Relaxed structures from a DFT study of SeEt2 adsorbed on hydroxylated α-Al2O3(0001), with 15.3 bridging OH per nm²

They can include metastable forms and reference structures, such as a clean host or a free molecule. Learned potentials proposed many of the starting structures, and made any amorphous part.

The free adsorbate (C4H10Se), relaxed in r2SCAN+rVV10:
15
C4H10Se
Se 0.188 -0.598 1.661
C -0.964 -1.467 -0.886
C 0.302 -1.539 -0.056
H -1.819 -1.856 -0.333
H -1.191 -0.441 -1.179
H -0.851 -2.052 -1.803
H 1.166 -1.155 -0.598
H 0.529 -2.565 0.238
C 0.871 1.761 0.069
C -0.196 1.204 0.988
H 0.621 2.783 -0.229
H 1.845 1.774 0.559
H 0.961 1.169 -0.843
H -1.176 1.186 0.511
H -0.287 1.795 1.9

A slab (Al49C4H31O84Se), relaxed in r2SCAN+rVV10 with the first 35 atoms held:
169
Lattice="12.5758 0 0 -6.2879 10.891 0 0 0 28" pbc="T T F"
Al 0.001 0 5
Al 8.085 1.556 5
Al 3.594 3.112 5
Al -0.897 4.668 5
Al 7.187 6.224 5
Al 2.696 7.78 5
Al -1.796 9.335 5
O 11.002 0.59 5.137
O 1.299 1.069 5.137
O 3.871 1.453 5.137
O 6.511 2.146 5.137
O 9.383 2.625 5.137
O -0.621 3.009 5.137
O 2.019 3.702 5.137
O 4.892 4.181 5.137
O 7.464 4.565 5.137
O -2.472 5.258 5.137
O 0.401 5.737 5.137
O 2.972 6.121 5.137
O 5.612 6.814 5.137
O -4.091 7.293 5.137
O -1.519 7.677 5.137
O 1.121 8.369 5.137
O 3.994 8.848 5.137
O 6.565 9.233 5.137
O -3.37 9.925 5.137
O -0.498 10.404 5.137
O 2.074 10.789 5.137
Al 5.391 1.038 6.002
Al 0.899 2.594 6.002
Al 8.984 4.149 6.002
Al 4.492 5.705 6.002
Al 0.001 7.261 6.002
Al -4.49 8.817 6.002
Al 3.594 10.373 6.002
Al 2.695 0.519 6.281
Al 10.78 2.075 6.281
Al 6.289 3.631 6.28
Al 1.797 5.187 6.281
Al -2.694 6.743 6.281
Al 5.39 8.299 6.281
Al 0.899 9.854 6.28
O 4.275 0.066 7.282
O 6.788 0.559 7.278
O 9.597 0.933 7.278
O -0.215 1.622 7.28
O 2.298 2.115 7.279
O 5.106 2.489 7.28
O 7.868 3.177 7.281
O 10.382 3.671 7.279
O 0.616 4.045 7.279
O 3.377 4.732 7.281
O 5.891 5.226 7.278
O 8.7 5.6 7.278
O -1.115 6.289 7.281
O 1.399 6.783 7.279
O 4.208 7.155 7.278
O 6.969 7.845 7.281
O -3.092 8.339 7.278
O -0.284 8.712 7.279
O 2.477 9.401 7.279
O 4.992 9.895 7.277
O -4.775 10.268 7.28
Al 7.188 6.222 8.149
Al 2.697 7.78 8.15
Al 0.001 -0.001 8.153
Al 8.086 1.554 8.15
Al 3.594 3.11 8.152
Al -0.896 4.666 8.152
Al -1.796 9.333 8.151
Al 5.386 1.038 8.611
Al 0.896 2.593 8.613
Al 8.982 4.15 8.611
Al 4.488 5.706 8.61
Al -0.002 7.262 8.611
Al -4.496 8.819 8.612
Al 3.592 10.373 8.611
O 8.36 0.121 9.463
O 11.186 0.482 9.462
O 1.112 0.965 9.469
O 3.869 1.677 9.465
O 6.694 2.034 9.468
O 9.196 2.521 9.466
O -0.622 3.233 9.464
O 2.203 3.59 9.47
O 4.705 4.077 9.467
O 7.463 4.788 9.462
O -2.289 5.146 9.47
O 0.213 5.632 9.466
O 2.971 6.343 9.465
O 5.794 6.697 9.47
O 8.3 7.187 9.463
O -1.52 7.9 9.465
O 1.303 8.257 9.469
O 3.804 8.74 9.457
O 6.561 9.456 9.463
O -3.188 9.813 9.47
O -0.685 10.3 9.467
Al 2.694 0.518 10.39
Al 10.781 2.072 10.386
Al 6.289 3.629 10.379
Al 1.797 5.186 10.386
Al -2.693 6.742 10.386
Al 5.386 8.296 10.392
Al 0.9 9.852 10.385
Al 12.551 0.014 10.728
Al 8.063 1.576 10.721
Al 3.571 3.133 10.724
Al -0.921 4.688 10.723
Al 7.166 6.245 10.717
Al 2.678 7.797 10.719
Al -1.819 9.356 10.722
O 6.94 0.443 11.612
H 4.822 0.602 11.649
O 9.603 1.102 11.567
O -0.424 1.539 11.63
O 2.448 2 11.614
O 5.114 2.658 11.568
O 7.665 3.099 11.628
O -2.045 3.555 11.61
H 8.425 3.706 11.645
O 0.622 4.211 11.568
O 3.172 4.657 11.633
O 6.054 5.105 11.623
O 8.705 5.771 11.572
O -1.32 6.209 11.631
O 1.545 6.668 11.604
O 4.211 7.333 11.584
O 6.764 7.768 11.612
O -2.939 8.222 11.615
H 7.502 8.4 11.63
O -0.278 8.882 11.574
O 2.276 9.324 11.622
O 5.118 9.784 11.58
H 3.036 9.933 11.633
O -4.769 10.433 11.572
O -2.218 10.877 11.63
H 0.33 2.152 11.651
H 3.921 5.277 11.654
H -0.565 6.823 11.65
H 7.345 0.159 12.435
H 2.846 1.711 12.438
H -1.651 3.266 12.436
H 6.506 4.764 12.399
H 1.935 6.383 12.433
H -2.53 7.931 12.434
H 9.774 1.352 12.474
H 5.277 2.926 12.472
H 0.79 4.468 12.474
H 8.865 6.057 12.471
H 4.377 7.685 12.467
H -0.131 9.17 12.475
H 5.344 9.53 12.481
H -4.619 10.697 12.479
H 6.201 6.44 13.758
H 2.051 8.341 13.854
H 3.558 6.319 14.032
H -4.734 8.281 13.969
C 6.346 6.922 14.725
H 8.495 6.84 14.755
H 1.254 7.059 14.779
C 7.702 7.593 14.804
C 2.097 7.756 14.776
C 3.407 6.995 14.877
Se 4.916 8.26 14.878
H 6.197 6.205 15.534
H 1.971 8.431 15.624
H 7.828 8.14 15.74
H 3.472 6.418 15.8

A slab (Al49C4H31O84Se), relaxed in r2SCAN+rVV10 with the first 35 atoms held:
169
Lattice="12.5758 0 0 -6.2879 10.891 0 0 0 28" pbc="T T F"
Al 0.001 0 5
Al 8.085 1.556 5
Al 3.594 3.112 5
Al -0.897 4.668 5
Al 7.187 6.224 5
Al 2.696 7.78 5
Al -1.796 9.335 5
O 11.002 0.59 5.137
O 1.299 1.069 5.137
O 3.871 1.453 5.137
O 6.511 2.146 5.137
O 9.383 2.625 5.137
O -0.621 3.009 5.137
O 2.019 3.702 5.137
O 4.892 4.181 5.137
O 7.464 4.565 5.137
O -2.472 5.258 5.137
O 0.401 5.737 5.137
O 2.972 6.121 5.137
O 5.612 6.814 5.137
O -4.091 7.293 5.137
O -1.519 7.677 5.137
O 1.121 8.369 5.137
O 3.994 8.848 5.137
O 6.565 9.233 5.137
O -3.37 9.925 5.137
O -0.498 10.404 5.137
O 2.074 10.789 5.137
Al 5.391 1.038 6.002
Al 0.899 2.594 6.002
Al 8.984 4.149 6.002
Al 4.492 5.705 6.002
Al 0.001 7.261 6.002
Al -4.49 8.817 6.002
Al 3.594 10.373 6.002
Al 2.696 0.519 6.281
Al 10.78 2.075 6.281
Al 6.289 3.631 6.281
Al 1.797 5.187 6.281
Al -2.694 6.742 6.281
Al 5.391 8.298 6.281
Al 0.899 9.854 6.28
O 4.275 0.065 7.281
O 6.789 0.559 7.278
O 9.598 0.933 7.279
O -0.216 1.621 7.281
O 2.298 2.115 7.279
O 5.106 2.488 7.277
O 7.868 3.177 7.28
O 10.382 3.67 7.278
O 0.615 4.045 7.279
O 3.375 4.734 7.28
O 5.89 5.227 7.278
O 8.699 5.6 7.279
O -1.114 6.289 7.28
O 1.399 6.782 7.279
O 4.208 7.157 7.279
O 6.97 7.845 7.281
O -3.092 8.338 7.278
O -0.283 8.712 7.279
O 2.479 9.401 7.28
O 4.992 9.895 7.278
O -4.774 10.268 7.279
Al 2.697 7.779 8.149
Al 8.085 1.555 8.152
Al 3.596 3.111 8.15
Al -0.898 4.666 8.15
Al 7.187 6.221 8.153
Al -1.795 9.333 8.15
Al -6.286 10.889 8.15
Al 5.388 1.038 8.611
Al 0.896 2.594 8.611
Al 8.978 4.15 8.613
Al 4.49 5.705 8.611
Al -0.002 7.262 8.611
Al -4.494 8.815 8.611
Al 3.59 10.376 8.611
O 8.36 0.121 9.464
O 11.186 0.477 9.47
O 1.112 0.964 9.465
O 3.869 1.675 9.463
O 6.692 2.033 9.467
O 9.198 2.52 9.464
O -0.621 3.232 9.465
O 2.201 3.588 9.472
O 4.702 4.073 9.46
O 7.458 4.788 9.462
O -2.287 5.145 9.467
O 0.215 5.632 9.466
O 2.973 6.345 9.466
O 5.794 6.704 9.467
O 8.298 7.186 9.467
O -1.521 7.899 9.464
O 1.305 8.258 9.467
O 3.808 8.746 9.465
O 6.564 9.456 9.464
O -3.187 9.811 9.467
O -0.685 10.298 9.465
Al 2.696 0.516 10.38
Al 10.78 2.074 10.388
Al 6.285 3.627 10.394
Al 1.798 5.185 10.386
Al -2.695 6.739 10.387
Al 5.392 8.296 10.384
Al 0.899 9.854 10.387
Al 12.555 0.021 10.722
Al 8.061 1.58 10.722
Al 3.575 3.127 10.721
Al -0.92 4.687 10.72
Al 7.164 6.236 10.726
Al 2.673 7.803 10.717
Al -1.818 9.353 10.721
O 6.934 0.445 11.606
H 4.829 0.601 11.636
O 9.602 1.099 11.57
O -0.421 1.541 11.63
O 2.45 1.994 11.614
O 5.108 2.667 11.584
O 7.658 3.098 11.62
O -2.042 3.554 11.611
O 0.622 4.215 11.576
O 3.176 4.657 11.625
O 6.02 5.118 11.588
H 3.942 5.258 11.62
O 8.708 5.762 11.563
O -1.32 6.208 11.629
O 1.548 6.67 11.608
H -0.57 6.827 11.647
O 4.21 7.337 11.58
O 6.769 7.764 11.625
O -2.945 8.222 11.609
H 7.527 8.373 11.642
O -0.277 8.877 11.567
O 2.271 9.322 11.629
O 5.149 9.776 11.617
O -4.766 10.435 11.568
O -2.215 10.878 11.623
H 0.332 2.155 11.656
H 8.4 3.724 11.654
H 3.018 9.944 11.651
H 7.318 0.173 12.442
H 2.875 1.68 12.416
H -1.645 3.268 12.437
H 1.945 6.394 12.438
H -2.555 7.933 12.437
H 5.568 9.487 12.432
H 9.761 1.368 12.474
H 5.272 2.988 12.478
H 0.76 4.514 12.475
H 6.273 4.834 12.472
H 8.88 5.98 12.478
H 4.345 7.677 12.464
H -0.107 9.133 12.473
H -4.601 10.708 12.47
H 3.8 5.818 13.816
H 3.076 3.382 13.852
H 6.035 6.924 13.864
H 4.444 1.253 13.983
C 4.366 5.85 14.748
C 5.393 6.965 14.747
H 4.886 7.936 14.746
H 2.886 1.022 14.78
C 3.827 1.579 14.823
C 3.552 3.07 14.784
Se 5.227 4.092 14.91
H 2.932 3.382 15.625
H 3.676 5.937 15.589
H 6.02 6.932 15.64
H 4.334 1.292 15.747

A slab (Al49C4H31O84Se), relaxed in r2SCAN+rVV10 with the first 35 atoms held:
169
Lattice="12.5758 0 0 -6.2879 10.891 0 0 0 28" pbc="T T F"
Al 0.001 0 5
Al 8.085 1.556 5
Al 3.594 3.112 5
Al -0.897 4.668 5
Al 7.187 6.224 5
Al 2.696 7.78 5
Al -1.796 9.335 5
O 11.002 0.59 5.137
O 1.299 1.069 5.137
O 3.871 1.453 5.137
O 6.511 2.146 5.137
O 9.383 2.625 5.137
O -0.621 3.009 5.137
O 2.019 3.702 5.137
O 4.892 4.181 5.137
O 7.464 4.565 5.137
O -2.472 5.258 5.137
O 0.401 5.737 5.137
O 2.972 6.121 5.137
O 5.612 6.814 5.137
O -4.091 7.293 5.137
O -1.519 7.677 5.137
O 1.121 8.369 5.137
O 3.994 8.848 5.137
O 6.565 9.233 5.137
O -3.37 9.925 5.137
O -0.498 10.404 5.137
O 2.074 10.789 5.137
Al 5.391 1.038 6.002
Al 0.899 2.594 6.002
Al 8.984 4.149 6.002
Al 4.492 5.705 6.002
Al 0.001 7.261 6.002
Al -4.49 8.817 6.002
Al 3.594 10.373 6.002
Al 2.696 0.519 6.281
Al 10.78 2.075 6.281
Al 6.289 3.631 6.281
Al 1.797 5.187 6.282
Al -2.694 6.742 6.281
Al 5.39 8.298 6.281
Al 0.899 9.854 6.281
O 4.276 0.066 7.281
O 6.789 0.559 7.278
O 9.598 0.932 7.277
O -0.216 1.621 7.28
O 2.298 2.115 7.278
O 5.106 2.489 7.279
O 7.867 3.178 7.279
O 10.382 3.671 7.277
O 0.615 4.045 7.279
O 3.377 4.733 7.281
O 5.89 5.227 7.279
O 8.699 5.601 7.278
O -1.114 6.289 7.281
O 1.399 6.782 7.279
O 4.208 7.156 7.28
O 6.97 7.845 7.281
O -3.092 8.338 7.279
O -0.283 8.712 7.279
O 2.479 9.4 7.281
O 4.992 9.894 7.278
O -4.774 10.268 7.279
Al 8.087 1.556 8.149
Al 0.001 -0.001 8.15
Al 3.594 3.11 8.151
Al -0.898 4.666 8.154
Al 7.188 6.222 8.15
Al 2.696 7.778 8.151
Al -1.795 9.333 8.15
Al 5.387 1.038 8.611
Al 0.894 2.595 8.613
Al 8.982 4.15 8.611
Al 4.489 5.706 8.612
Al -0.002 7.259 8.612
Al -4.493 8.818 8.611
Al 3.592 10.373 8.61
O 8.362 0.118 9.465
O 11.184 0.477 9.469
O 1.114 0.964 9.465
O 3.87 1.677 9.465
O 6.692 2.031 9.47
O 9.194 2.517 9.456
O -0.626 3.232 9.463
O 2.204 3.589 9.469
O 4.706 4.076 9.467
O 7.463 4.79 9.465
O -2.289 5.149 9.464
O 0.214 5.631 9.468
O 2.97 6.344 9.466
O 5.796 6.702 9.468
O 8.298 7.19 9.467
O -1.52 7.901 9.464
O 1.305 8.257 9.47
O 3.806 8.743 9.466
O 6.564 9.456 9.463
O -3.186 9.813 9.469
O -0.684 10.3 9.466
Al 2.696 0.518 10.386
Al 10.777 2.073 10.393
Al 6.291 3.629 10.385
Al 1.796 5.184 10.39
Al -2.692 6.74 10.385
Al 5.39 8.298 10.384
Al 0.899 9.852 10.382
Al 12.554 0.023 10.72
Al 8.067 1.573 10.717
Al 3.572 3.131 10.722
Al -0.922 4.682 10.729
Al 7.163 6.245 10.722
Al 2.673 7.798 10.724
Al -1.818 9.355 10.722
O 6.947 0.44 11.62
O 9.6 1.113 11.583
O -0.424 1.54 11.623
O 2.449 1.998 11.611
O 5.114 2.655 11.573
O 7.667 3.101 11.617
O 10.51 3.561 11.58
H 8.427 3.709 11.624
O 0.622 4.208 11.565
O 3.172 4.652 11.63
O 6.04 5.111 11.612
H 3.924 5.269 11.65
O 8.701 5.775 11.579
O -1.321 6.208 11.629
O 1.548 6.668 11.612
O 4.215 7.323 11.568
O 6.762 7.767 11.63
O -2.938 8.222 11.615
H 7.514 8.383 11.649
O -0.275 8.882 11.569
O 2.278 9.325 11.63
O 5.141 9.778 11.607
H 3.035 9.937 11.636
O -4.768 10.432 11.567
O -2.219 10.876 11.63
H 4.821 0.601 11.656
H 0.316 2.17 11.654
H -0.565 6.817 11.65
H 7.383 0.114 12.411
H 2.846 1.71 12.436
H 6.442 4.829 12.437
H 1.937 6.377 12.44
H -2.525 7.933 12.432
H 5.549 9.486 12.426
H 9.764 1.475 12.462
H 5.268 2.943 12.473
H -1.833 3.307 12.48
H 0.78 4.437 12.48
H 8.857 6.087 12.47
H 4.383 7.585 12.473
H -0.116 9.152 12.472
H -4.591 10.681 12.473
H 12.196 0.39 13.892
H 7.722 1.822 13.863
H 3.472 10.739 13.922
H 8.025 4.279 14.059
H 5.628 9.748 14.747
C 10.258 0.234 14.813
C 8.051 2.259 14.806
H 6.519 3.774 14.837
C 5.457 10.828 14.778
Se 10.014 2.186 14.857
C 7.61 3.707 14.891
H 7.68 1.67 15.645
H 12.25 0.324 15.665
H 3.489 10.717 15.703
H 7.927 4.173 15.826

A slab (Al49C4H31O84Se), relaxed in r2SCAN+rVV10 with the first 35 atoms held:
169
Lattice="12.5758 0 0 -6.2879 10.891 0 0 0 28" pbc="T T F"
Al 0.001 0 5
Al 8.085 1.556 5
Al 3.594 3.112 5
Al -0.897 4.668 5
Al 7.187 6.224 5
Al 2.696 7.78 5
Al -1.796 9.335 5
O 11.002 0.59 5.137
O 1.299 1.069 5.137
O 3.871 1.453 5.137
O 6.511 2.146 5.137
O 9.383 2.625 5.137
O -0.621 3.009 5.137
O 2.019 3.702 5.137
O 4.892 4.181 5.137
O 7.464 4.565 5.137
O -2.472 5.258 5.137
O 0.401 5.737 5.137
O 2.972 6.121 5.137
O 5.612 6.814 5.137
O -4.091 7.293 5.137
O -1.519 7.677 5.137
O 1.121 8.369 5.137
O 3.994 8.848 5.137
O 6.565 9.233 5.137
O -3.37 9.925 5.137
O -0.498 10.404 5.137
O 2.074 10.789 5.137
Al 5.391 1.038 6.002
Al 0.899 2.594 6.002
Al 8.984 4.149 6.002
Al 4.492 5.705 6.002
Al 0.001 7.261 6.002
Al -4.49 8.817 6.002
Al 3.594 10.373 6.002
Al 2.696 0.519 6.281
Al 10.78 2.075 6.28
Al 6.288 3.631 6.281
Al 1.798 5.187 6.28
Al -2.694 6.743 6.281
Al 5.39 8.298 6.281
Al 0.899 9.854 6.28
O 4.274 0.065 7.281
O 6.789 0.559 7.278
O 9.597 0.933 7.279
O -0.217 1.622 7.279
O 2.297 2.115 7.276
O 5.106 2.489 7.279
O 7.868 3.177 7.281
O 10.381 3.671 7.278
O 0.614 4.045 7.277
O 3.378 4.734 7.28
O 5.891 5.227 7.279
O 8.699 5.601 7.28
O -1.115 6.289 7.28
O 1.399 6.782 7.278
O 4.209 7.156 7.279
O 6.97 7.845 7.281
O -3.092 8.338 7.279
O -0.283 8.712 7.278
O 2.479 9.401 7.28
O 4.993 9.894 7.279
O -4.775 10.267 7.278
Al 0.002 0.001 8.149
Al -0.897 4.666 8.149
Al 2.697 7.778 8.15
Al 8.085 1.554 8.15
Al 3.593 3.111 8.152
Al 7.187 6.222 8.152
Al -1.795 9.334 8.15
Al 5.384 1.04 8.612
Al 0.897 2.594 8.611
Al 8.979 4.15 8.611
Al 4.489 5.704 8.612
Al -0.001 7.262 8.61
Al -4.494 8.819 8.611
Al 3.591 10.373 8.61
O 8.361 0.121 9.464
O 11.184 0.478 9.468
O 1.108 0.961 9.458
O 3.865 1.676 9.462
O 6.694 2.033 9.469
O 9.196 2.521 9.466
O -0.623 3.233 9.463
O 2.203 3.594 9.46
O 4.705 4.076 9.468
O 7.462 4.789 9.465
O -2.289 5.146 9.468
O 0.213 5.633 9.465
O 2.971 6.344 9.463
O 5.797 6.702 9.47
O 8.298 7.19 9.468
O -1.521 7.901 9.461
O 1.306 8.257 9.466
O 3.807 8.743 9.464
O 6.565 9.454 9.466
O -3.19 9.811 9.474
O -0.683 10.3 9.463
Al 2.692 0.519 10.395
Al 10.78 2.073 10.384
Al 6.287 3.629 10.39
Al 1.799 5.183 10.383
Al -2.693 6.743 10.38
Al 5.389 8.297 10.385
Al 0.901 9.853 10.383
Al 12.556 0.018 10.717
Al 8.061 1.576 10.722
Al 3.568 3.126 10.726
Al -0.921 4.688 10.72
Al 7.164 6.245 10.724
Al 2.673 7.798 10.72
Al -1.816 9.36 10.72
O 6.943 0.44 11.616
H 4.803 0.628 11.636
O 9.604 1.103 11.573
O -0.419 1.544 11.625
O 2.422 2.006 11.575
H 0.341 2.154 11.629
O 5.112 2.65 11.566
O 7.662 3.098 11.629
O -2.043 3.555 11.611
H 8.414 3.714 11.649
O 0.62 4.215 11.567
O 3.169 4.651 11.629
O 6.039 5.111 11.611
H 3.925 5.262 11.649
O 8.708 5.771 11.569
O -1.317 6.211 11.628
O 1.55 6.666 11.611
H -0.556 6.818 11.639
O 4.214 7.322 11.568
O 6.763 7.766 11.633
O -2.925 8.219 11.625
O -0.272 8.876 11.56
O 2.274 9.32 11.628
O 5.137 9.778 11.604
H 3.03 9.932 11.648
O -4.775 10.447 11.59
O -2.218 10.881 11.618
H 7.511 8.388 11.66
H 7.361 0.142 12.428
H -1.635 3.268 12.431
H 6.429 4.821 12.439
H 1.957 6.374 12.43
H -2.47 7.887 12.404
H 5.537 9.493 12.428
H 9.754 1.389 12.473
H 2.649 1.767 12.482
H 5.265 2.886 12.48
H 0.789 4.479 12.471
H 8.867 6.044 12.472
H 4.381 7.586 12.472
H -0.093 9.124 12.465
H -4.633 10.812 12.47
H 12.292 0.385 13.832
H -3.424 9.478 13.772
H -1.12 10.461 13.91
H 6.603 9.706 14.403
H -1.162 8.815 14.566
C -1.515 9.84 14.718
C -3.03 9.876 14.707
C 6.202 10.672 14.721
Se 2.642 0.847 14.888
H 5.25 10.483 15.226
H -3.457 9.333 15.552
C 0.873 0.486 15.661
H -1.113 10.2 15.666
H 0.501 1.471 15.945
H -5.242 10.809 16.576

The free adsorbate (C4H10Se), relaxed in r2SCAN+rVV10:
15
C4H10Se
Se 0.027 0.927 0.015
C -2.79 0.424 0.012
C -1.476 -0.332 -0.007
H -2.88 1.037 0.91
H -2.881 1.079 -0.855
H -3.63 -0.274 -0.004
H -1.381 -0.941 -0.907
H -1.375 -0.979 0.865
C 2.81 0.261 0.004
C 1.455 -0.418 -0.01
H 3.608 -0.485 -0.009
H 2.938 0.905 -0.867
H 2.937 0.872 0.898
H 1.319 -1.056 0.864
H 1.32 -1.021 -0.908
